Relaxed structures: Pm-3m RuAl(100) on P42/mnm CrO2(110)

2 cells of RuAl(100) on 1 of CrO2(110), with [010] along [001]; the film is strained by +4.6% and −2.2% in the plane and −0.8% along its normal. The learned potential PET-MAD placed the film on the substrate, for up to three pairs of terminations. DFT then relaxed up to 6 Å on each side of the interface, with the rest of the substrate held and the rest of the film rigid, and the same atoms of each slab alone.

The interface (8 Al, 8 Cr, 16 O and 8 Ru atoms), relaxed in r2SCAN+rVV10:
40
Lattice="2.9141 0 0 0 6.2314 0 0 0 35.84" pbc="T T F"
O 0 0 6.538
Cr 1.457 0 7.768
O 1.457 1.886 7.768
Cr 0 3.116 7.768
O 1.457 4.346 7.768
O 0 0 8.998
O 0 3.116 9.653
Cr 0 0 10.883
O 1.457 1.23 10.883
Cr 1.457 3.116 10.883
O 1.457 5.002 10.883
O 0 3.116 12.113
O 0 0 12.769
Cr 1.452 0 13.99
O 1.464 1.883 13.992
Cr 0.013 3.116 13.96
O 1.464 4.348 13.996
O 2.896 6.23 15.275
O 0.038 3.116 15.862
Cr 1.496 3.116 17.022
Cr 2.881 0 17.109
O 1.412 1.226 17.384
O 1.412 5.005 17.384
O 0.096 3.115 18.398
Ru 0.771 1.472 19.438
Ru 0.771 4.759 19.437
Al 2.312 0 20.947
Al 2.264 3.116 20.93
Ru 0.808 1.568 22.359
Ru 0.808 4.663 22.359
Al 2.276 0 23.842
Al 2.27 3.115 23.855
Ru 0.824 1.558 25.313
Ru 0.824 4.673 25.313
Al 2.283 0 26.745
Al 2.283 3.116 26.745
Ru 0.825 1.556 28.306
Ru 0.825 4.672 28.306
Al 2.282 0.001 29.543
Al 2.282 3.117 29.543

The strained slab of Pm-3m RuAl(100) alone (8 Al and 8 Ru atoms), relaxed in r2SCAN+rVV10:
16
Lattice="2.9141 0 0 0 6.2314 0 0 0 24" pbc="T T F"
Ru 0.851 1.284 7.01
Ru 0.851 4.938 7.011
Al 2.308 3.11 8.272
Al 2.308 6.227 8.587
Ru 0.851 1.604 9.86
Ru 0.851 4.617 9.859
Al 2.308 6.226 11.341
Al 2.308 3.111 11.362
Ru 0.851 1.553 12.796
Ru 0.851 4.669 12.796
Al 2.309 3.111 14.228
Al 2.309 6.227 14.228
Ru 0.851 1.551 15.788
Ru 0.851 4.667 15.788
Al 2.308 3.112 17.026
Al 2.308 6.228 17.026

The interface (8 Al, 8 Cr, 16 O and 8 Ru atoms), relaxed in r2SCAN+rVV10:
40
Lattice="2.9141 0 0 0 6.2314 0 0 0 38.4" pbc="T T F"
O 0 0 7.374
Cr 1.457 0 8.604
O 1.457 1.886 8.604
Cr 0 3.116 8.604
O 1.457 4.346 8.604
O 0 0 9.834
O 0 3.116 10.49
Cr 0 0 11.72
O 1.457 1.23 11.72
Cr 1.457 3.116 11.72
O 1.457 5.002 11.72
O 0 3.116 12.95
O 0 0 13.606
Cr 1.458 0 14.789
O 1.456 1.886 14.856
Cr 2.912 3.116 14.862
O 1.456 4.345 14.858
O 0 0.001 16.05
O 0.006 3.113 16.781
Cr 0.001 6.23 17.801
Cr 1.463 3.114 17.998
O 1.458 1.19 18.088
O 1.458 5.038 18.081
O 0.006 3.118 19.3
Al 0.001 3.126 21.035
Al 0 0.013 21.263
Ru 1.457 1.591 22.5
Ru 1.457 4.663 22.497
Al 0 0.01 24.008
Al 0 3.128 23.997
Ru 1.457 1.57 25.484
Ru 1.457 4.685 25.484
Al 2.913 0.011 26.933
Al 2.913 3.127 26.933
Ru 1.458 1.57 28.414
Ru 1.458 4.686 28.414
Al 0 0.013 29.874
Al 0 3.128 29.874
Ru 1.457 1.57 31.239
Ru 1.457 4.686 31.239

The strained slab of Pm-3m RuAl(100) alone (8 Al and 8 Ru atoms), relaxed in r2SCAN+rVV10:
16
Lattice="2.9141 0 0 0 6.2314 0 0 0 23.04" pbc="T T F"
Al 2.914 0.011 6.544
Al 2.914 3.127 6.544
Ru 1.457 1.569 7.749
Ru 1.457 4.685 7.749
Al 2.914 0.011 9.318
Al 2.914 3.127 9.318
Ru 1.457 1.569 10.769
Ru 1.457 4.685 10.769
Al 2.913 0.011 12.214
Al 2.913 3.127 12.214
Ru 1.458 1.57 13.696
Ru 1.458 4.686 13.696
Al 0 0.013 15.155
Al 0 3.128 15.155
Ru 1.457 1.57 16.521
Ru 1.457 4.686 16.521
